Relaxed structures: F-43m ZnTe(110) on R-3m KSmS2(10-14)

4 cells of ZnTe(110) on 3 of KSmS2(10-14), with [1-10] along [20-2-1]; the film is strained by +1.4% and +1.1% in the plane and −0.8% along its normal. The learned potential PET-MAD placed the film on the substrate, for up to three pairs of terminations. DFT then relaxed up to 6 Å on each side of the interface, with the rest of the substrate held and the rest of the film rigid, and the same atoms of each slab alone.

The interface (21 K, 42 S, 21 Sm, 36 Te and 36 Zn atoms), relaxed in r2SCAN+rVV10:
156
Lattice="0 8.6984 0 -12.343 0 0 0 0 51.2" pbc="T T F"
K -12.339 5.795 6.604
K -8.225 5.795 6.604
K -4.11 5.795 6.604
S -10.284 8.332 6.581
S -6.17 8.332 6.581
S -2.055 8.332 6.581
S -10.286 3.274 6.928
S -6.172 3.274 6.928
S -2.057 3.274 6.928
Sm -8.228 1.358 6.954
Sm -4.114 1.358 6.954
Sm 0 1.358 6.954
S -8.229 1.486 9.586
S -4.115 1.486 9.586
S -0.001 1.486 9.586
Sm -10.287 3.388 9.669
Sm -6.172 3.388 9.669
Sm -2.058 3.388 9.669
K -10.286 7.685 9.659
K -6.172 7.685 9.659
K -2.057 7.685 9.659
S -8.23 5.24 9.85
S -4.116 5.24 9.85
S -0.002 5.24 9.85
S -10.286 3.343 12.432
S -6.172 3.343 12.432
S -2.057 3.343 12.432
K -8.229 0.914 12.598
K -4.114 0.914 12.598
K 0 0.914 12.598
Sm -8.229 5.263 12.598
Sm -4.114 5.263 12.598
Sm 0 5.263 12.598
S -10.286 7.184 12.763
S -6.172 7.184 12.763
S -2.057 7.184 12.763
S -8.229 5.289 15.417
S -4.114 5.289 15.417
S 0 5.289 15.417
K -10.286 2.86 15.582
K -6.172 2.86 15.582
K -2.057 2.86 15.582
Sm -10.286 7.209 15.582
Sm -6.172 7.209 15.582
Sm -2.057 7.209 15.582
S -8.229 0.431 15.748
S -4.114 0.431 15.748
S 0 0.431 15.748
S -10.286 7.235 18.401
S -6.172 7.235 18.401
S -2.057 7.235 18.401
Sm -8.229 0.457 18.567
Sm -4.114 0.457 18.567
Sm 0 0.457 18.567
K -8.229 4.806 18.567
K -4.114 4.806 18.567
K 0 4.806 18.567
S -10.286 2.377 18.733
S -6.172 2.377 18.733
S -2.057 2.377 18.733
S -12.317 0.447 21.353
S -8.243 0.438 21.379
S -4.116 0.446 21.375
Sm -2.052 2.329 21.522
K -2.074 6.724 21.486
Sm -6.17 2.331 21.57
Sm -10.28 2.384 21.561
S -4.128 4.276 21.645
K -10.299 6.717 21.569
K -6.132 6.751 21.616
S -12.328 4.285 21.676
S -8.219 4.325 21.805
S -2.082 2.336 24.264
S -6.125 2.367 24.335
Sm -4.029 4.293 24.334
S -10.298 2.387 24.354
K -12.336 8.612 24.386
Sm -0.098 4.283 24.453
S -2.07 6.143 24.471
K -8.301 8.633 24.494
Sm -8.224 4.209 24.578
S -6.048 6.149 24.839
K -3.98 8.638 25.007
S -10.355 6.086 25.22
Zn -5.996 6.173 27.234
Zn -11.464 6.202 27.322
Te -0.853 8.278 27.487
Te -7.3 3.93 27.632
Te -0.742 4.032 27.554
Te -7.256 8.425 27.585
Zn -12.004 1.761 28.078
Zn -5.93 1.823 28.118
Te -4.085 6.161 29.351
Te -3.849 1.81 29.605
Zn -2.453 4.106 29.573
Te -10.156 6.197 29.647
Zn -2.42 8.207 29.576
Te -10.089 1.792 29.79
Zn -8.705 4.041 29.821
Zn -8.602 8.296 29.8
Zn -5.48 1.808 31.743
Zn -5.448 6.145 31.67
Zn -11.771 1.803 31.811
Te -7.002 3.986 31.808
Te -0.927 4.002 31.75
Zn -11.728 6.161 31.765
Te -6.976 8.318 31.83
Te -0.931 8.312 31.765
Te -10.144 1.806 33.9
Te -3.973 1.806 33.9
Zn -8.618 3.979 33.901
Zn -2.447 3.979 33.901
Te -10.144 6.155 33.9
Te -3.973 6.155 33.9
Zn -8.618 8.328 33.901
Zn -2.447 8.328 33.901
Zn -11.704 1.805 36.036
Zn -5.533 1.805 36.036
Te -7.059 3.98 36.036
Te -0.887 3.98 36.036
Zn -11.704 6.154 36.036
Zn -5.533 6.154 36.036
Te -7.059 8.329 36.036
Te -0.887 8.329 36.036
Te -10.144 1.806 38.171
Te -3.973 1.806 38.171
Zn -8.618 3.979 38.172
Zn -2.447 3.979 38.172
Te -10.144 6.155 38.171
Te -3.973 6.155 38.171
Zn -8.618 8.328 38.172
Zn -2.447 8.328 38.172
Zn -11.715 1.811 40.279
Zn -5.544 1.811 40.279
Te -7.072 3.987 40.316
Te -0.9 3.987 40.316
Zn -11.715 6.16 40.279
Zn -5.544 6.16 40.279
Te -7.072 8.336 40.316
Te -0.9 8.336 40.316
Te -10.137 1.818 42.412
Te -3.966 1.818 42.412
Te -10.137 6.168 42.412
Te -3.966 6.168 42.412
Zn -8.607 3.992 42.502
Zn -2.436 3.992 42.502
Zn -8.607 8.341 42.502
Zn -2.436 8.341 42.502
Zn -12.17 1.818 44.017
Zn -5.998 1.818 44.017
Zn -12.17 6.167 44.017
Zn -5.998 6.167 44.017
Te -7.211 3.994 44.73
Te -1.039 3.994 44.73
Te -7.211 8.343 44.73
Te -1.039 8.343 44.73

The strained slab of F-43m ZnTe(110) alone (36 Te and 36 Zn atoms), relaxed in r2SCAN+rVV10:
72
Lattice="0 8.6984 0 -12.343 0 0 0 0 30.72" pbc="T T F"
Te -7.201 3.963 6.665
Te -1.031 3.964 6.667
Te -7.2 8.313 6.667
Te -1.03 8.312 6.669
Zn -12.165 1.788 7.38
Zn -5.991 1.788 7.379
Zn -12.163 6.138 7.38
Zn -5.99 6.138 7.379
Zn -8.598 3.962 8.895
Zn -2.428 3.963 8.896
Zn -8.598 8.312 8.895
Zn -2.428 8.312 8.896
Te -10.128 1.788 8.984
Te -3.958 1.788 8.985
Te -10.126 6.138 8.986
Te -3.958 6.138 8.985
Zn -11.707 1.782 11.116
Zn -5.536 1.782 11.117
Te -7.065 3.957 11.079
Te -0.893 3.958 11.08
Zn -11.707 6.131 11.117
Zn -5.536 6.13 11.117
Te -7.064 8.306 11.08
Te -0.893 8.306 11.08
Te -10.134 1.776 13.224
Te -3.962 1.776 13.224
Zn -8.608 3.95 13.225
Zn -2.437 3.95 13.225
Te -10.134 6.125 13.224
Te -3.962 6.125 13.224
Zn -8.608 8.299 13.225
Zn -2.437 8.299 13.225
Zn -11.694 1.775 15.36
Zn -5.522 1.775 15.36
Te -7.048 3.951 15.36
Te -0.877 3.951 15.36
Zn -11.694 6.124 15.36
Zn -5.522 6.124 15.36
Te -7.048 8.3 15.36
Te -0.877 8.3 15.36
Te -10.134 1.776 17.495
Te -3.962 1.776 17.495
Zn -8.608 3.95 17.496
Zn -2.437 3.95 17.496
Te -10.134 6.125 17.495
Te -3.962 6.125 17.495
Zn -8.608 8.299 17.496
Zn -2.437 8.299 17.496
Zn -11.705 1.782 19.603
Zn -5.533 1.782 19.603
Te -7.061 3.957 19.641
Te -0.89 3.957 19.641
Zn -11.705 6.131 19.603
Zn -5.533 6.131 19.603
Te -7.061 8.306 19.641
Te -0.89 8.306 19.641
Te -10.127 1.789 21.736
Te -3.955 1.789 21.736
Te -10.127 6.138 21.736
Te -3.955 6.138 21.736
Zn -8.597 3.963 21.826
Zn -2.425 3.963 21.826
Zn -8.597 8.312 21.826
Zn -2.425 8.312 21.826
Zn -12.159 1.789 23.341
Zn -5.988 1.789 23.341
Zn -12.159 6.138 23.341
Zn -5.988 6.138 23.341
Te -7.2 3.964 24.055
Te -1.029 3.964 24.055
Te -7.2 8.313 24.055
Te -1.029 8.313 24.055
